Relaxed structures from a DFT study of gaseous SnClI; name: chloroiodotin

They can include metastable forms and fragments. An ion may have rearranged or come apart. Learned potentials proposed many of the starting structures.

The neutral form of SnClI (1 Cl, 1 I and 1 Sn atoms, singlet), relaxed in ωB97X-D3(BJ):
3
pbc="F F F"
Sn -0.799 0.514 -0.556
Cl -0.661 -1.787 -0.088
I 1.459 1.273 0.644

The cation of SnClI (1 Cl, 1 I and 1 Sn atoms, charge +1, doublet), relaxed in ωB97X-D3(BJ):
3
pbc="F F F"
Sn -1.032 0.664 -0.691
Cl -0.369 -1.492 0.022
I 1.401 0.828 0.669

The anion of SnClI (1 Cl, 1 I and 1 Sn atoms, charge -1, doublet), relaxed in ωB97X-D3(BJ):
3
pbc="F F F"
Sn 0.371 0.44 -1.012
Cl 1.708 0.077 1.039
I -2.079 -0.517 -0.027
